Relaxed structures: Im-3m Fe(111) on Fd-3m C(111)

3 cells of Fe(111) on 7 of C(111), with [11-2] along [2-31]; the film is strained by −4.8% and −4.8% in the plane and +5.3% along its normal. The learned potential PET-MAD placed the film on the substrate, for up to three pairs of terminations. DFT then relaxed up to 6 Å on each side of the interface, with the rest of the substrate held and the rest of the film rigid, and the same atoms of each slab alone.

The slab of Fd-3m C(111) alone (C98H7), relaxed in r2SCAN+rVV10:
105
Lattice="-1.2582 6.5379 0 -5.0329 -4.3586 0 0 0 28" pbc="T T F"
H -5.031 -1.453 7.022
H -2.515 -1.453 7.022
H -3.773 0.726 7.022
H -1.257 0.726 7.022
H -5.031 2.905 7.022
H -2.515 2.905 7.022
H -1.257 5.085 7.022
C -5.032 -1.453 8.122
C -2.516 -1.453 8.122
C -3.774 0.726 8.122
C -1.258 0.726 8.122
C -5.032 2.905 8.122
C -2.516 2.905 8.122
C -1.258 5.085 8.122
C -5.032 -2.906 8.606
C -3.774 -0.727 8.606
C -1.258 -0.727 8.606
C -5.032 1.452 8.606
C -2.516 1.452 8.606
C -3.774 3.632 8.606
C -1.258 3.632 8.606
C -5.033 -2.906 10.148
C -3.775 -0.727 10.148
C -1.258 -0.727 10.148
C -5.033 1.453 10.148
C -2.516 1.453 10.148
C -3.775 3.632 10.148
C -1.258 3.632 10.148
C -3.774 -2.18 10.661
C -5.033 0 10.661
C -2.516 0 10.661
C -3.774 2.179 10.661
C -1.258 2.179 10.661
C -2.516 4.358 10.661
C -1.258 6.537 10.661
C -3.775 -2.179 12.198
C -5.033 0 12.198
C -2.517 0 12.198
C 0 0 12.198
C -3.775 2.179 12.198
C -1.258 2.179 12.198
C -2.517 4.359 12.198
C -5.033 -1.453 12.712
C -2.517 -1.453 12.712
C -3.775 0.726 12.712
C -1.258 0.726 12.712
C -5.033 2.906 12.712
C -2.517 2.906 12.712
C -1.258 5.085 12.712
C -5.033 -1.453 14.253
C -2.517 -1.453 14.253
C -3.775 0.726 14.253
C -1.258 0.726 14.253
C -5.033 2.906 14.253
C -2.517 2.906 14.253
C -1.258 5.085 14.253
C -5.033 -2.906 14.767
C -3.775 -0.726 14.767
C -1.258 -0.726 14.767
C -5.033 1.453 14.767
C -2.517 1.453 14.767
C -3.775 3.632 14.767
C -1.258 3.632 14.767
C -5.033 -2.906 16.308
C -3.775 -0.726 16.308
C -1.258 -0.726 16.308
C -5.033 1.453 16.308
C -2.517 1.453 16.308
C -3.775 3.632 16.308
C -1.258 3.632 16.308
C -3.775 -2.179 16.821
C -5.033 0 16.821
C -2.517 0 16.821
C 0 0 16.821
C -3.775 2.179 16.821
C -1.258 2.179 16.821
C -2.517 4.359 16.821
C -3.776 -2.179 18.375
C -5.03 0.003 18.379
C -2.516 0 18.378
C -3.773 2.183 18.38
C -1.256 2.178 18.376
C -2.518 4.359 18.384
C -1.258 6.535 18.375
C -5.033 -1.451 18.86
C -2.521 -1.452 18.863
C -3.772 0.73 18.86
C -1.256 0.726 18.86
C -5.036 2.906 18.859
C -2.513 2.904 18.865
C -1.256 5.085 18.861
C -3.774 0.719 20.547
C -1.259 0.718 20.55
C -5.031 2.899 20.549
C -1.259 5.079 20.548
C -5.032 -1.46 20.551
C -2.516 -1.461 20.552
C -2.517 2.899 20.553
C -5.032 -2.914 20.818
C -3.773 -0.734 20.818
C -1.259 -0.735 20.818
C -5.032 1.445 20.816
C -2.517 1.447 20.817
C -3.773 3.626 20.82
C -1.259 3.627 20.816

The strained slab of Im-3m Fe(111) alone (Fe42), relaxed in r2SCAN+rVV10:
42
Lattice="-1.2582 6.5379 0 -5.0329 -4.3586 0 0 0 25.6" pbc="T T F"
Fe -4.127 0.954 7.28
Fe -0.353 1.681 7.28
Fe -2.869 4.587 7.28
Fe -2.03 0.228 8.164
Fe -4.547 3.133 8.163
Fe -0.772 3.86 8.163
Fe -3.708 -1.225 8.864
Fe -2.45 2.407 8.864
Fe -1.192 6.039 8.864
Fe -4.128 0.954 9.823
Fe -0.354 1.681 9.823
Fe -2.87 4.587 9.823
Fe -2.032 0.228 10.676
Fe -4.548 3.134 10.676
Fe -0.774 3.86 10.676
Fe -3.711 -1.224 11.531
Fe -2.452 2.408 11.531
Fe -1.194 6.04 11.531
Fe -4.131 0.955 12.405
Fe -0.356 1.682 12.405
Fe -2.873 4.587 12.405
Fe -2.035 0.229 13.234
Fe -4.552 3.135 13.234
Fe -0.777 3.861 13.234
Fe -3.713 -1.224 14.101
Fe -2.455 2.409 14.101
Fe -1.197 6.041 14.101
Fe -4.132 0.956 14.969
Fe -0.358 1.682 14.969
Fe -2.874 4.588 14.969
Fe -2.035 0.229 15.837
Fe -4.552 3.135 15.837
Fe -0.777 3.861 15.837
Fe -3.713 -1.224 16.704
Fe -2.455 2.409 16.704
Fe -1.197 6.041 16.704
Fe -4.132 0.956 17.572
Fe -0.358 1.682 17.572
Fe -2.874 4.588 17.572
Fe -2.035 0.229 18.439
Fe -4.552 3.135 18.439
Fe -0.777 3.861 18.439
